Relaxed structures from a DFT study of interstitial H in amorphous InGaZnO4

They can include metastable forms and reference structures, such as a clean host or a free molecule. Learned potentials proposed many of the starting structures, and made any amorphous part.

A periodic cell (Ga24HIn24O96Zn24, charge -1), relaxed in r2SCAN:
169
Lattice="12.9318 0 0 0 12.9318 0 0 0 12.9318" pbc="T T T"
O 11.092 1.61 0.087
In 7.752 3.439 0.156
In 6.536 7.111 0.233
Zn 2.518 9.681 0.242
O 0.188 6.184 0.288
Zn 11.164 6.018 0.353
O 7.918 1.335 0.488
O 1.669 11.663 0.492
O 2.426 1.436 0.598
Ga 3.308 5.425 0.729
O 7.834 5.51 0.659
O 0.708 9.094 0.661
O 5.023 0.928 0.809
Ga 1.493 3.024 0.86
Ga 0.038 10.824 1.028
O 4.962 5.904 1.269
O 3.787 8.908 1.424
In 5.481 10.14 1.371
In 11.044 3.237 1.513
Ga 0.527 7.5 1.533
Ga 8.645 11.524 1.571
Zn 10.45 8.584 1.717
O 6.841 8.603 1.828
Zn 2.612 12.82 1.801
O 0.056 2.603 1.942
O 2.312 4.334 1.927
O 6.824 11.781 1.943
O 8.957 3.319 1.98
O 10.885 5.314 2.201
O 1.986 6.782 2.393
O 9.559 10.145 2.375
O 4.032 11.51 2.405
In 8.765 5.422 2.523
O 9.621 12.826 2.473
In 8.431 1.485 2.808
O 12.202 8.086 2.786
O 12.565 11.049 2.776
In 5.286 0.228 2.903
Ga 3.315 7.958 2.934
O 9.404 7.415 3.044
Zn 5.328 5.471 3.065
O 6.457 1.9 3.162
O 3.026 0.862 3.407
Ga 1.583 5.123 3.471
In 8.032 8.936 3.51
Zn 10.835 11.624 3.468
Ga 12.929 2.357 3.797
O 11.119 2.719 3.811
O 7.122 5.067 3.783
O 2.354 9.301 3.773
Zn 0.388 9.558 3.816
O 4.63 7.115 3.893
Zn 3.226 2.708 3.967
In 11.19 6.566 3.956
Ga 3.614 10.644 4.008
O 4.561 4 4.18
O 1.45 3.342 4.262
O 5.234 9.789 4.257
O 12.867 5.465 4.382
O 0.238 0.731 4.627
In 6.422 3.193 4.792
O 9.497 5.174 4.894
O 5.481 12.577 4.936
Ga 1.988 0.326 5.001
O 8.532 2.247 4.987
O 2.396 5.782 4.99
O 8.222 10.335 4.977
Ga 10.037 3.351 5.127
O 7.222 7.611 5.174
Ga 5.384 8.229 5.263
O 2.752 11.614 5.281
O 10.662 11.979 5.331
Ga 7.652 5.791 5.527
Zn 6.493 11.043 5.53
Zn 4.165 5.604 5.695
O 0.211 9.641 5.713
O 3.063 1.573 5.892
Ga 0.913 5.434 6.018
O 11.253 7.233 5.958
Zn 12.096 12.837 6.223
O 6.206 4.824 6.266
Ga 9.406 11.09 6.382
In 4.77 0.555 6.638
Zn 8.048 1.2 6.6
O 6.251 2.102 6.638
O 4.52 7.337 6.613
Zn 1.582 10.713 6.603
Ga 12.648 8.215 6.7
O 6.008 9.544 6.848
O 7.831 12.185 6.796
O 10.522 3.581 6.865
O 0.605 3.851 6.912
O 0.964 12.585 6.975
In 10.4 5.703 7.093
O 8.414 6.222 7.247
In 7.811 8.424 7.154
O 9.579 9.387 7.183
O 3.489 4.557 7.301
O 0.82 6.779 7.257
In 2.333 2.798 7.373
In 5.353 3.692 7.913
In 4.324 8.838 8.048
O 2.552 9.927 8.028
O 11.736 1.085 8.089
O 10.344 11.649 8.052
In 12.095 3.261 8.314
O 4.142 1.922 8.357
O 12.419 8.745 8.445
O 5.166 12.39 8.353
O 8.52 1.131 8.624
Zn 10.767 9.81 8.713
O 11.529 5.328 8.759
Zn 2.929 5.765 8.769
In 7.176 12.251 8.827
Ga 10.222 0.328 8.901
In 0.628 0.171 8.951
O 7.26 7.769 9.041
O 1.25 2.278 9.099
Zn 12.833 6.682 9.084
Zn 7.763 5.909 9.226
O 3.17 7.528 9.336
O 6.742 4.113 9.442
In 1.323 9.409 9.625
Ga 4.466 0.671 9.744
O 4.011 4.373 9.839
O 0.241 11.227 9.824
O 7.79 10.679 9.937
Zn 7.53 2.251 9.991
O 5.18 9.375 9.954
O 1.316 5.343 10.114
O 11.26 2.955 10.216
Ga 6.971 9.061 10.316
O 3.15 12.303 10.256
O 6.309 0.676 10.498
O 9.265 5.841 10.465
O 10.329 9.31 10.563
In 2.26 3.459 10.672
O 10.221 12.753 10.697
O 0.268 7.85 10.792
Ga 10.054 4.238 10.907
Ga 5.488 4.555 10.897
Zn 4.208 10.799 10.891
O 0.181 0.654 11.104
O 3.574 1.722 11.121
In 4.121 7.766 11.172
Zn 9.303 10.827 11.186
Zn 11.966 11.932 11.183
O 8.706 2.992 11.279
O 5.733 6.291 11.292
Zn 9.401 7.616 11.305
O 2.731 9.527 11.286
Ga 1.107 6.419 11.63
Ga 12.157 2.218 11.664
Zn 11.867 8.95 11.81
In 2.091 0.182 11.858
O 7.718 8.4 11.851
O 0.693 3.236 12.121
O 5.858 3.281 12.177
Zn 9.512 0.759 12.368
O 2.759 6.658 12.392
O 5.335 11.142 12.434
H 5.194 8.431 12.54
O 3.257 3.855 12.62
O 10.804 4.328 12.575
In 6.539 12.83 12.64
O 11.702 10.776 12.662
O 8.57 11.794 12.68
Ga 4.308 2.297 12.769
O 10.642 7.809 12.913

A periodic cell (Ga24HIn24O96Zn24, charge -1), relaxed in HSE06:
169
Lattice="12.9318 0 0 0 12.9318 0 0 0 12.9318" pbc="T T T"
O 11.084 1.627 0.074
In 7.743 3.437 0.152
In 6.524 7.104 0.234
Zn 2.533 9.677 0.235
O 0.193 6.222 0.278
Zn 11.183 6.024 0.367
O 7.905 1.339 0.483
O 1.684 11.675 0.481
O 2.416 1.438 0.584
Ga 3.312 5.417 0.72
O 7.811 5.499 0.671
O 0.738 9.105 0.696
O 5.014 0.929 0.818
Ga 1.49 3.024 0.859
Ga 0.064 10.831 1.024
O 4.953 5.906 1.277
O 3.802 8.918 1.434
In 5.489 10.14 1.381
In 11.039 3.243 1.505
Ga 0.535 7.511 1.544
Ga 8.629 11.525 1.577
Zn 10.448 8.581 1.721
O 6.837 8.603 1.835
Zn 2.658 12.834 1.779
O 0.042 2.601 1.926
O 2.282 4.357 1.911
O 8.957 3.316 1.968
O 6.817 11.78 1.954
O 10.873 5.312 2.209
O 1.976 6.795 2.419
O 9.542 10.144 2.367
O 4.045 11.514 2.42
In 8.763 5.421 2.514
O 9.6 12.832 2.468
In 8.435 1.497 2.803
O 12.193 8.078 2.783
O 12.556 11.047 2.761
In 5.297 0.217 2.924
Ga 3.317 7.965 2.933
O 9.398 7.408 3.045
Zn 5.33 5.479 3.074
O 6.472 1.871 3.189
O 3.05 0.876 3.406
Zn 10.823 11.62 3.448
Ga 1.571 5.128 3.471
In 8.034 8.926 3.508
Ga 12.921 2.344 3.776
O 11.117 2.717 3.803
O 7.133 5.065 3.778
O 2.355 9.307 3.761
Zn 0.389 9.57 3.814
O 4.62 7.117 3.902
Zn 3.218 2.726 3.987
In 11.188 6.567 3.952
Ga 3.607 10.646 4.013
O 1.432 3.337 4.237
O 4.578 3.994 4.181
O 5.212 9.784 4.283
O 12.864 5.473 4.386
O 0.252 0.729 4.614
In 6.433 3.2 4.782
O 9.498 5.175 4.888
Ga 2.003 0.338 4.971
O 8.541 2.252 4.984
O 2.392 5.741 4.999
O 8.209 10.328 4.963
O 5.458 12.564 4.953
Ga 10.04 3.357 5.116
O 7.22 7.607 5.178
Ga 5.383 8.222 5.269
O 2.72 11.618 5.266
O 10.651 11.962 5.317
Ga 7.664 5.79 5.521
Zn 6.481 11.025 5.536
Zn 4.158 5.605 5.706
O 0.215 9.637 5.71
O 3.048 1.564 5.915
O 11.249 7.239 5.945
Ga 0.905 5.422 6.019
Zn 12.102 12.799 6.192
O 6.237 4.806 6.261
Ga 9.394 11.084 6.371
In 4.77 0.567 6.639
Zn 8.038 1.191 6.589
O 6.248 2.099 6.615
O 4.526 7.333 6.616
Zn 1.58 10.719 6.614
Ga 12.646 8.218 6.693
O 10.544 3.601 6.842
O 7.831 12.178 6.798
O 0.628 3.849 6.936
O 6.005 9.524 6.862
O 0.929 12.572 6.997
In 10.406 5.713 7.075
O 8.428 6.223 7.239
O 0.809 6.782 7.235
In 7.801 8.412 7.154
O 9.549 9.392 7.18
O 3.521 4.538 7.313
In 2.351 2.797 7.398
In 5.376 3.679 7.894
O 2.548 9.898 8.028
O 10.351 11.649 8.036
O 11.711 1.112 8.117
In 4.319 8.821 8.052
In 12.085 3.28 8.307
O 5.175 12.412 8.344
O 4.164 1.927 8.359
O 12.424 8.758 8.435
O 8.507 1.112 8.628
O 11.541 5.345 8.722
Zn 10.754 9.799 8.7
Zn 2.954 5.741 8.794
In 7.167 12.246 8.82
In 0.579 0.2 8.943
Ga 10.21 0.314 8.897
O 7.281 7.766 9.041
O 1.264 2.272 9.104
Zn 12.853 6.687 9.07
Zn 7.781 5.904 9.22
O 3.21 7.504 9.336
O 6.725 4.107 9.434
In 1.321 9.44 9.63
Ga 4.474 0.675 9.752
O 0.271 11.259 9.834
O 3.993 4.355 9.862
O 5.185 9.359 9.948
O 7.767 10.685 9.936
Zn 7.528 2.242 10.001
O 1.319 5.352 10.127
O 11.276 2.996 10.221
Ga 6.97 9.053 10.31
O 3.202 12.3 10.303
O 6.305 0.671 10.509
O 9.282 5.842 10.459
O 10.315 9.32 10.559
In 2.251 3.46 10.688
O 10.221 12.743 10.693
O 0.28 7.873 10.781
Ga 10.05 4.244 10.926
Ga 5.48 4.545 10.893
Zn 4.233 10.777 10.914
O 0.184 0.669 11.106
O 3.563 1.729 11.119
In 4.128 7.753 11.169
Zn 9.284 10.843 11.173
Zn 11.974 11.942 11.186
O 8.692 3.016 11.279
O 5.722 6.274 11.303
Zn 9.391 7.62 11.31
O 2.74 9.512 11.278
Ga 1.116 6.446 11.625
Ga 12.157 2.23 11.659
In 2.088 0.186 11.845
O 7.699 8.384 11.847
Zn 11.849 8.951 11.799
O 0.692 3.241 12.124
O 5.853 3.281 12.18
Zn 9.515 0.737 12.392
O 2.765 6.654 12.391
H 5.186 8.427 12.54
O 5.359 11.135 12.458
O 3.255 3.844 12.633
O 10.8 4.339 12.588
O 11.738 10.773 12.654
O 8.565 11.802 12.69
In 6.528 12.835 12.654
Ga 4.305 2.29 12.762
O 10.638 7.809 12.911

A periodic cell (Ga24HIn24O96Zn24, charge -1), relaxed in r2SCAN:
169
Lattice="12.9318 0 0 0 12.9318 0 0 0 12.9318" pbc="T T T"
O 11.119 1.645 0.116
O 10.539 7.854 0.061
O 4.518 8.978 0.136
Zn 2.766 9.865 0.108
In 7.759 3.483 0.191
Zn 11.131 6.081 0.43
O 0.144 6.28 0.365
In 6.386 7.171 0.39
O 7.915 1.353 0.525
O 1.821 11.709 0.486
O 2.474 1.495 0.552
Ga 3.273 5.472 0.726
O 7.756 5.559 0.74
O 4.984 0.904 0.901
Ga 1.402 2.939 0.878
O 1.15 9.178 0.936
In 5.855 10.34 1.108
Ga 0.246 10.81 1.072
O 4.914 5.9 1.353
In 11.007 3.243 1.545
Ga 0.675 7.559 1.576
Ga 8.803 11.6 1.723
Zn 2.907 12.86 1.687
O 2.313 4.244 1.828
Zn 10.492 8.634 1.807
O 6.855 8.666 1.903
O 0.019 2.629 2.015
O 8.93 3.327 2.036
O 10.85 5.315 2.255
O 4.175 11.321 2.327
O 2.037 6.64 2.417
O 7.06 11.838 2.355
O 9.8 0.013 2.536
O 9.653 10.184 2.544
In 8.736 5.447 2.574
In 8.394 1.455 2.827
O 12.276 8.087 2.801
O 12.671 11.059 2.806
In 5.361 0.108 3.052
Zn 5.356 5.364 3.085
O 9.411 7.438 3.113
O 6.43 1.86 3.262
O 3.117 0.752 3.418
Ga 1.518 4.96 3.368
Zn 10.981 11.703 3.544
In 8.048 8.992 3.585
O 2.425 9.084 3.736
Ga 2.976 7.372 3.847
Zn 0.453 9.58 3.843
Ga 12.926 2.337 3.864
O 11.136 2.746 3.878
O 7.126 5.015 3.863
Ga 3.681 10.457 3.917
Zn 3.296 2.574 4.017
In 11.211 6.561 3.952
O 4.738 6.986 4.024
O 1.521 3.293 4.255
O 4.554 3.947 4.263
O 12.892 5.412 4.346
O 5.288 9.737 4.402
O 0.254 0.701 4.624
In 6.441 3.152 4.888
O 2.41 5.86 4.881
Ga 1.996 0.2 4.989
O 8.525 2.218 5.049
O 9.488 5.154 4.978
O 2.636 11.421 5.08
O 5.408 12.507 5.092
Ga 10.023 3.319 5.183
O 8.201 10.27 5.164
O 7.275 7.579 5.256
Ga 5.464 8.179 5.366
O 10.682 11.949 5.413
Ga 7.665 5.765 5.6
Zn 4.244 5.484 5.73
O 0.359 9.515 5.75
Zn 6.463 10.995 5.664
O 3.042 1.469 5.917
Ga 0.909 5.384 5.984
O 11.288 7.148 5.962
Zn 12.113 12.845 6.264
O 6.191 4.824 6.352
Ga 9.396 11.092 6.477
O 4.335 7.326 6.563
Zn 1.668 10.68 6.638
Zn 8.072 1.208 6.696
O 6.264 2.107 6.747
Ga 12.656 8.133 6.703
In 4.784 0.567 6.766
O 0.579 3.787 6.813
O 10.51 3.526 6.922
O 7.765 12.189 6.901
O 0.991 12.522 6.921
O 6.02 9.417 6.96
In 10.385 5.648 7.118
O 0.862 6.702 7.246
In 7.902 8.417 7.234
O 3.412 4.543 7.277
O 8.418 6.209 7.334
O 9.674 9.37 7.256
In 2.309 2.745 7.371
In 5.321 3.74 8.04
O 11.77 1.046 8.105
In 4.327 8.688 8.096
O 10.212 11.673 8.149
O 2.647 10.029 8.177
In 12.121 3.231 8.341
O 4.145 1.957 8.377
O 12.379 8.62 8.445
O 5.077 12.325 8.512
O 8.549 1.199 8.683
O 11.518 5.279 8.778
Zn 2.846 5.766 8.753
Zn 10.828 9.887 8.803
In 0.675 0.12 8.947
In 7.164 12.338 8.941
Ga 10.234 0.37 8.966
O 1.181 2.393 9.103
Zn 12.811 6.613 9.123
O 7.262 7.795 9.128
Zn 7.767 5.918 9.31
O 3.077 7.515 9.36
O 6.675 4.24 9.585
In 1.111 9.374 9.6
O 12.852 11.141 9.652
O 2.61 12.703 9.694
Ga 4.418 0.713 9.809
O 3.994 4.421 9.802
Zn 3.622 10.932 9.84
O 5.066 9.403 9.994
Zn 7.505 2.371 10.052
O 7.675 10.749 10.095
O 1.267 5.366 10.164
O 11.263 2.953 10.254
Ga 6.865 9.107 10.355
O 6.333 0.803 10.48
O 9.277 5.892 10.546
O 10.223 9.322 10.611
In 2.247 3.478 10.675
O 0.14 7.818 10.846
O 10.228 12.772 10.759
Ga 10.086 4.274 10.959
O 0.194 0.594 11.139
O 3.582 1.759 11.143
Ga 5.301 4.658 11.083
O 2.525 9.705 11.092
In 3.951 7.959 11.233
Zn 9.268 10.881 11.233
Zn 11.963 11.901 11.227
O 8.725 3.053 11.327
Zn 9.238 7.656 11.427
O 5.48 6.431 11.492
O 4.169 12.05 11.471
Ga 12.183 2.162 11.654
Ga 1.039 6.429 11.683
In 2.193 0.134 11.784
Zn 11.743 8.919 11.813
O 7.508 8.439 11.949
H 4.725 11.502 12.05
O 0.692 3.238 12.135
O 5.875 3.298 12.225
Zn 9.545 0.754 12.455
O 3.428 4.01 12.472
O 2.664 6.755 12.462
O 10.805 4.389 12.638
O 11.927 10.677 12.692
In 6.552 12.849 12.663
Ga 4.302 2.32 12.82
O 8.758 11.8 12.837

A periodic cell (Ga24HIn24O96Zn24, charge -1), relaxed in HSE06:
169
Lattice="12.9318 0 0 0 12.9318 0 0 0 12.9318" pbc="T T T"
O 11.11 1.66 0.108
O 10.538 7.849 0.059
O 4.519 8.99 0.12
Zn 2.76 9.87 0.081
In 7.742 3.477 0.195
O 0.157 6.321 0.347
Zn 11.157 6.083 0.442
In 6.387 7.166 0.393
O 7.902 1.353 0.522
O 2.447 1.485 0.548
O 1.831 11.715 0.474
Ga 3.28 5.461 0.723
O 7.739 5.547 0.756
O 4.97 0.926 0.91
Ga 1.423 2.966 0.861
O 1.17 9.189 0.963
In 5.845 10.347 1.09
Ga 0.263 10.816 1.067
O 4.909 5.906 1.357
In 11.009 3.249 1.538
Ga 0.68 7.572 1.584
Ga 8.781 11.595 1.74
Zn 2.934 12.875 1.679
O 2.296 4.271 1.848
Zn 10.482 8.629 1.808
O 6.843 8.68 1.894
O 0.023 2.65 1.993
O 8.932 3.321 2.021
O 10.841 5.316 2.263
O 4.181 11.324 2.344
O 7.046 11.836 2.364
O 9.773 0.014 2.541
O 2.011 6.652 2.452
O 9.633 10.177 2.54
In 8.737 5.44 2.568
In 8.393 1.466 2.823
O 12.264 8.083 2.795
O 12.661 11.058 2.79
In 5.364 0.092 3.082
Zn 5.355 5.367 3.092
O 9.397 7.429 3.112
O 6.443 1.83 3.291
O 3.137 0.758 3.428
Ga 1.502 4.968 3.386
Zn 10.971 11.705 3.534
In 8.043 8.986 3.575
Ga 12.925 2.322 3.832
O 2.424 9.079 3.764
Zn 0.449 9.587 3.839
O 11.138 2.739 3.861
O 7.136 5.009 3.856
In 11.207 6.567 3.947
Ga 2.965 7.368 3.87
Ga 3.673 10.454 3.924
Zn 3.28 2.587 4.03
O 4.725 6.976 4.036
O 1.5 3.292 4.252
O 4.568 3.938 4.269
O 12.883 5.425 4.363
O 5.267 9.729 4.42
O 0.265 0.701 4.614
In 6.45 3.153 4.883
O 2.404 5.85 4.898
Ga 2.003 0.208 4.984
O 9.489 5.146 4.973
O 8.532 2.222 5.05
O 8.191 10.269 5.139
O 2.628 11.428 5.078
O 5.399 12.501 5.116
Ga 10.032 3.317 5.168
O 7.269 7.571 5.258
Ga 5.461 8.171 5.368
O 10.673 11.946 5.405
Ga 7.675 5.759 5.592
Zn 4.247 5.481 5.739
O 0.338 9.527 5.745
Zn 6.455 10.979 5.67
O 3.031 1.467 5.94
O 11.27 7.16 5.947
Ga 0.9 5.396 5.995
O 6.217 4.807 6.349
Zn 12.109 12.832 6.264
Ga 9.385 11.088 6.463
O 4.336 7.327 6.562
Zn 1.658 10.684 6.634
Zn 8.062 1.193 6.688
O 6.26 2.101 6.732
Ga 12.631 8.15 6.696
In 4.778 0.574 6.771
O 0.616 3.811 6.85
O 10.55 3.534 6.894
O 7.767 12.176 6.911
O 0.977 12.522 6.931
O 6.018 9.395 6.966
In 10.4 5.645 7.093
O 0.838 6.732 7.228
In 7.889 8.402 7.229
O 9.636 9.373 7.245
O 3.458 4.526 7.301
O 8.439 6.205 7.321
In 2.328 2.754 7.391
In 5.343 3.717 8.028
O 11.768 1.056 8.127
In 4.32 8.679 8.094
O 10.235 11.666 8.124
O 2.634 10.003 8.175
In 12.126 3.238 8.341
O 4.162 1.954 8.383
O 12.37 8.646 8.436
O 5.079 12.336 8.505
O 8.55 1.174 8.684
O 11.536 5.288 8.737
Zn 2.898 5.733 8.798
Zn 10.787 9.865 8.791
In 0.677 0.134 8.946
In 7.149 12.332 8.943
Ga 10.237 0.346 8.963
O 1.191 2.401 9.105
Zn 12.835 6.612 9.104
O 7.285 7.795 9.126
Zn 7.807 5.919 9.289
O 3.145 7.483 9.364
O 6.682 4.24 9.563
In 1.086 9.403 9.595
O 12.879 11.168 9.659
O 2.6 12.71 9.695
Ga 4.415 0.703 9.819
O 4.006 4.386 9.839
Zn 3.604 10.922 9.837
O 5.071 9.396 9.981
Zn 7.527 2.34 10.056
O 7.67 10.747 10.081
O 1.29 5.371 10.171
O 11.266 2.983 10.257
Ga 6.864 9.103 10.345
O 6.33 0.795 10.483
O 9.296 5.893 10.542
O 10.215 9.326 10.613
In 2.243 3.474 10.691
O 0.152 7.826 10.823
O 10.227 12.757 10.755
Ga 10.081 4.278 10.981
Ga 5.367 4.666 11.039
O 0.194 0.609 11.138
O 3.575 1.755 11.145
O 2.521 9.677 11.07
In 3.969 7.958 11.232
Zn 9.249 10.887 11.232
Zn 11.973 11.909 11.224
O 8.699 3.088 11.332
Zn 9.235 7.659 11.429
O 4.151 12.054 11.445
O 5.487 6.426 11.501
Ga 12.178 2.17 11.65
Ga 1.061 6.454 11.672
In 2.182 0.147 11.78
Zn 11.736 8.914 11.806
O 7.494 8.427 11.94
H 4.734 11.537 12.016
O 0.681 3.241 12.129
O 5.851 3.335 12.243
Zn 9.558 0.716 12.492
O 3.348 3.959 12.528
O 2.683 6.746 12.459
O 10.802 4.397 12.652
O 11.962 10.671 12.678
In 6.537 12.849 12.704
Ga 4.292 2.321 12.813
O 8.784 11.793 12.859

A periodic cell (Ga24HIn24O96Zn24, charge -1), relaxed in r2SCAN:
169
Lattice="12.9318 0 0 0 12.9318 0 0 0 12.9318" pbc="T T T"
O 11.07 1.608 0.079
O 10.561 7.831 0.052
Zn 2.788 9.812 0.118
In 7.676 3.4 0.2
O 4.533 8.856 0.158
In 6.311 7.034 0.301
O 7.788 1.289 0.382
O 0.147 6.263 0.357
O 2.39 1.489 0.542
Zn 11.133 6.051 0.46
O 1.916 11.668 0.476
Ga 1.4 3.003 0.83
Ga 3.198 5.484 0.783
O 7.701 5.495 0.753
O 4.896 0.945 0.917
O 1.162 9.156 0.931
In 5.742 10.427 0.854
Ga 0.307 10.819 1.051
H 7.742 8.876 1.236
O 4.876 5.872 1.357
In 10.949 3.168 1.535
Ga 0.668 7.545 1.571
Zn 2.981 12.897 1.656
Zn 10.533 8.613 1.81
O 6.967 8.668 1.794
Ga 8.922 11.657 1.811
O 2.339 4.199 1.929
O 0.004 2.728 1.989
O 8.874 3.218 2.026
O 10.819 5.256 2.272
O 4.24 11.332 2.34
O 2.045 6.62 2.389
O 9.398 10.006 2.382
O 10.011 0.092 2.49
In 8.716 5.352 2.571
O 7.356 12.287 2.646
O 12.266 8.064 2.796
O 12.729 11.073 2.773
In 8.326 1.325 2.861
In 5.396 0.133 3.081
Zn 5.329 5.332 3.096
O 9.391 7.367 3.104
O 6.356 1.961 3.236
O 3.143 0.753 3.413
Ga 1.505 4.925 3.412
Zn 11.474 12.338 3.622
In 8.117 8.925 3.69
O 2.437 9.082 3.726
Ga 12.922 2.332 3.816
Ga 2.975 7.366 3.827
Zn 0.448 9.6 3.832
O 11.128 2.701 3.895
O 7.106 5.014 3.872
In 11.19 6.52 3.948
Ga 3.702 10.457 3.91
Zn 3.285 2.572 3.996
O 4.744 6.996 4
O 0.22 0.584 4.32
O 1.495 3.254 4.322
O 4.513 3.964 4.309
O 12.883 5.405 4.36
O 5.316 9.719 4.385
Ga 1.935 0.177 4.903
In 6.42 3.144 4.905
O 2.397 5.87 4.879
O 9.473 5.11 4.992
O 8.503 2.176 5.054
O 2.62 11.415 5.058
O 5.399 12.496 5.125
Ga 10.012 3.266 5.201
O 8.184 10.219 5.232
O 7.269 7.565 5.26
Ga 5.455 8.168 5.373
O 10.662 12.009 5.359
Ga 7.661 5.743 5.608
Zn 4.228 5.478 5.745
O 0.316 9.543 5.731
Zn 6.452 10.993 5.687
O 2.955 1.405 5.923
O 11.255 7.165 5.947
Ga 0.899 5.401 6.001
O 6.197 4.802 6.369
Ga 9.412 11.102 6.426
O 4.336 7.315 6.57
Zn 1.645 10.697 6.622
Zn 11.915 12.568 6.648
Zn 8.051 1.173 6.687
Ga 12.631 8.154 6.688
In 4.714 0.536 6.789
O 6.233 2.068 6.755
O 0.567 3.822 6.849
O 10.496 3.51 6.94
O 7.808 12.153 6.936
O 0.887 12.519 6.904
O 6.012 9.402 6.968
In 10.385 5.635 7.101
O 0.855 6.742 7.225
In 7.918 8.442 7.245
O 3.399 4.524 7.278
O 8.42 6.23 7.326
O 9.669 9.442 7.322
In 2.279 2.73 7.355
In 5.29 3.683 8.027
O 10.445 11.757 8.015
In 4.283 8.731 8.076
O 2.623 10.034 8.139
O 11.788 1.09 8.222
O 4.105 1.911 8.39
In 12.112 3.254 8.371
O 12.395 8.638 8.44
O 5.087 12.294 8.513
O 8.576 1.182 8.662
Zn 2.844 5.761 8.748
O 11.527 5.312 8.758
Zn 10.888 9.935 8.828
In 0.706 0.133 8.98
Ga 10.244 0.384 9.004
In 7.149 12.337 8.954
O 1.173 2.394 9.102
Zn 12.812 6.657 9.106
O 7.373 7.829 9.169
Zn 7.798 5.923 9.286
O 3.056 7.525 9.336
O 6.675 4.247 9.534
In 1.157 9.419 9.589
O 12.829 11.132 9.649
O 2.601 12.617 9.717
O 3.974 4.416 9.805
Ga 4.42 0.666 9.88
Zn 7.575 2.376 9.989
O 5.096 9.357 9.999
O 1.256 5.387 10.142
Zn 3.811 10.956 10.057
O 7.658 10.783 10.175
O 11.224 2.971 10.269
O 6.38 0.874 10.415
Ga 6.896 9.109 10.387
O 9.292 5.911 10.536
O 10.227 9.338 10.619
In 2.2 3.49 10.671
O 0.179 7.859 10.843
O 10.208 12.722 10.759
Ga 10.062 4.288 10.994
Ga 5.363 4.636 10.978
O 3.533 1.828 11.122
O 2.589 9.725 11.103
O 0.219 0.589 11.16
In 3.934 7.924 11.201
Zn 11.977 11.917 11.241
O 8.652 3.139 11.315
Zn 9.272 10.864 11.316
O 5.479 6.411 11.394
Zn 9.266 7.661 11.407
O 4.421 12.277 11.44
Ga 12.16 2.14 11.646
Ga 1.032 6.436 11.669
In 2.271 0.109 11.784
Zn 11.762 8.925 11.813
O 7.507 8.409 12.006
O 0.616 3.274 12.113
O 5.762 3.358 12.254
Zn 9.488 0.675 12.499
O 2.659 6.75 12.454
In 6.301 12.887 12.515
O 3.217 3.986 12.561
O 10.756 4.375 12.675
O 11.973 10.676 12.688
Ga 4.2 2.363 12.828
O 8.789 11.757 12.915
